Relaxed structures: P21/c MoO2(10-1) on Fddd Ag2SO4(001)

2 cells of MoO2(10-1) on 2 of Ag2SO4(001), with [101] along [100]; the film is strained by +4.4% and +3.7% in the plane and −5.3% along its normal. The learned potential PET-MAD placed the film on the substrate, for up to three pairs of terminations. DFT then relaxed up to 6 Å on each side of the interface, with the rest of the substrate held and the rest of the film rigid, and the same atoms of each slab alone.

The interface (24 Ag, 20 Mo, 88 O and 12 S atoms), relaxed in r2SCAN+rVV10:
144
Lattice="5.7743 0 0 0 10.1552 0 0 0 43.2" pbc="T T F"
O 2.289 1.649 6.549
O 5.176 6.727 6.549
O 0.593 3.422 6.551
O 3.48 8.5 6.551
S 1.444 2.54 7.379
S 4.332 7.617 7.379
Ag 4.267 0.809 7.479
Ag 4.402 4.308 7.473
Ag 1.38 5.886 7.479
Ag 1.515 9.386 7.473
O 2.321 3.407 8.241
O 5.208 8.484 8.241
O 0.577 1.674 8.254
O 3.464 6.751 8.254
O 3.74 0.867 9.841
O 4.92 4.212 9.84
O 0.853 5.945 9.841
O 2.033 9.289 9.84
Ag 0.043 1.814 10.624
Ag 2.838 3.274 10.617
Ag 2.93 6.892 10.624
Ag 5.726 8.352 10.617
S 2.887 0 10.694
S 0 5.078 10.694
O 2.043 0.868 11.554
O 0.844 4.21 11.554
O 4.93 5.945 11.554
O 3.731 9.287 11.554
O 5.175 1.671 12.992
O 3.487 3.407 12.992
O 2.288 6.749 12.992
O 0.6 8.484 12.992
Ag 1.444 0.698 13.85
S 4.331 2.539 13.85
Ag 1.444 4.38 13.85
Ag 4.331 5.776 13.85
S 1.444 7.616 13.85
Ag 4.331 9.457 13.85
O 3.487 1.671 14.708
O 5.175 3.407 14.708
O 0.6 6.749 14.708
O 2.288 8.484 14.708
O 0.844 0.868 16.146
O 2.043 4.21 16.146
O 3.731 5.945 16.146
O 4.93 9.287 16.146
S 0 0 17.004
Ag 2.887 1.841 17.004
Ag 0 3.237 17.004
S 2.887 5.078 17.004
Ag 0 6.918 17.004
Ag 2.887 8.314 17.004
O 4.93 0.868 17.862
O 3.731 4.21 17.862
O 2.043 5.945 17.862
O 0.844 9.287 17.862
O 2.407 1.736 19.293
O 0.602 3.393 19.283
O 5.225 6.768 19.332
O 3.335 8.315 19.326
S 1.524 2.595 20.125
S 4.336 7.614 20.171
Ag 1.563 9.536 20.202
Ag 4.501 4.41 20.291
Ag 1.489 5.914 20.29
Ag 4.314 0.789 20.35
O 2.349 3.545 20.918
O 5.142 8.664 20.86
O 0.728 1.677 20.996
O 3.636 6.721 21.136
O 0.108 4.051 22.649
O 0.539 6.39 22.609
O 3.409 1.274 22.698
Ag 0.623 8.787 22.794
O 3.081 9.076 22.805
Ag 3.373 3.631 23.015
Ag 0.491 1.572 23.268
S 0.406 5.224 23.491
Ag 3.299 6.741 23.54
S 3.306 0.129 23.622
O 1.663 5.076 24.308
O 4.618 0.052 24.379
O 5.071 5.383 24.505
O 2.192 0.304 24.603
O 0.584 8.11 24.947
O 0.494 2.791 25.1
O 3.342 3.151 25.211
O 3.347 8.056 25.378
Mo 4.973 3.88 26.125
Mo 4.976 8.931 26.117
Mo 1.75 3.759 26.225
Mo 1.795 8.858 26.266
O 3.385 4.958 26.97
O 3.41 9.977 27.038
O 0.46 4.975 27.213
O 0.437 10.09 27.172
O 4.801 2.479 27.387
O 4.867 7.525 27.377
O 1.833 2.372 27.514
O 1.818 7.442 27.523
Mo 3.509 1.307 28.374
Mo 3.521 6.38 28.362
Mo 0.252 1.381 28.529
Mo 0.269 6.443 28.547
O 1.927 0.379 29.385
O 1.95 5.458 29.392
O 4.708 0.26 29.547
O 4.704 5.331 29.542
O 3.335 2.8 29.643
O 3.339 7.882 29.631
O 0.354 2.931 29.808
O 0.354 8.002 29.81
Mo 2.019 3.922 30.65
Mo 2.019 9 30.65
Mo 4.541 3.823 30.834
Mo 4.541 8.9 30.834
O 0.43 4.815 31.707
O 0.43 9.893 31.707
O 1.863 2.412 31.935
O 3.233 4.911 31.891
O 1.863 7.489 31.935
O 3.233 9.989 31.891
O 4.636 2.268 32.098
O 4.636 7.345 32.098
Mo 0.523 1.295 32.941
Mo 0.523 6.373 32.941
Mo 3.057 1.351 33.081
Mo 3.057 6.428 33.081
O 4.752 0.373 34.042
O 4.752 5.451 34.042
O 1.718 0.293 34.192
O 1.718 5.371 34.192
O 0.367 2.777 34.304
O 0.367 7.855 34.304
O 3.196 2.814 34.486
O 3.196 7.892 34.486
Mo 4.737 3.968 35.191
Mo 4.737 9.046 35.191
Mo 1.629 3.898 35.364
Mo 1.629 8.975 35.364
O 3.23 4.488 36.276
O 3.23 9.566 36.276
O 0.222 3.914 36.638
O 0.222 8.992 36.638

The strained slab of P21/c MoO2(10-1) alone (20 Mo and 40 O atoms), relaxed in r2SCAN+rVV10:
60
Lattice="5.7743 0 0 0 10.1552 0 0 0 25.6" pbc="T T F"
O 0.601 3.915 6.93
O 0.601 8.993 6.93
O 3.358 3.123 7.348
O 3.358 8.2 7.348
Mo 4.934 3.829 8.132
Mo 4.934 8.907 8.133
Mo 1.862 3.755 8.363
Mo 1.862 8.832 8.363
O 3.402 4.92 9.019
O 3.402 9.997 9.019
O 0.448 4.92 9.262
O 0.448 9.998 9.262
O 4.867 2.378 9.364
O 4.867 7.455 9.364
O 1.843 2.251 9.492
O 1.843 7.329 9.492
Mo 3.528 1.308 10.453
Mo 3.528 6.385 10.453
Mo 0.261 1.345 10.594
Mo 0.261 6.422 10.594
O 1.943 0.364 11.434
O 1.943 5.442 11.434
O 4.709 0.235 11.615
O 4.709 5.313 11.615
O 3.348 2.785 11.678
O 3.348 7.863 11.678
O 0.364 2.897 11.849
O 0.364 7.974 11.849
Mo 2.03 3.902 12.707
Mo 2.03 8.979 12.707
Mo 4.552 3.802 12.89
Mo 4.552 8.88 12.89
O 0.44 4.794 13.763
O 0.44 9.872 13.763
O 3.243 4.891 13.947
O 3.243 9.968 13.947
O 1.874 2.391 13.992
O 1.874 7.469 13.992
O 4.646 2.247 14.154
O 4.646 7.325 14.154
Mo 0.534 1.274 14.998
Mo 0.534 6.352 14.998
Mo 3.067 1.33 15.137
Mo 3.067 6.408 15.137
O 4.762 0.352 16.098
O 4.762 5.43 16.098
O 1.728 0.273 16.249
O 1.728 5.35 16.249
O 0.378 2.757 16.36
O 0.378 7.834 16.36
O 3.206 2.793 16.543
O 3.206 7.871 16.543
Mo 4.748 3.947 17.248
Mo 4.748 9.025 17.248
Mo 1.64 3.877 17.42
Mo 1.64 8.955 17.42
O 3.241 4.467 18.332
O 3.241 9.545 18.332
O 0.232 3.893 18.695
O 0.232 8.971 18.695
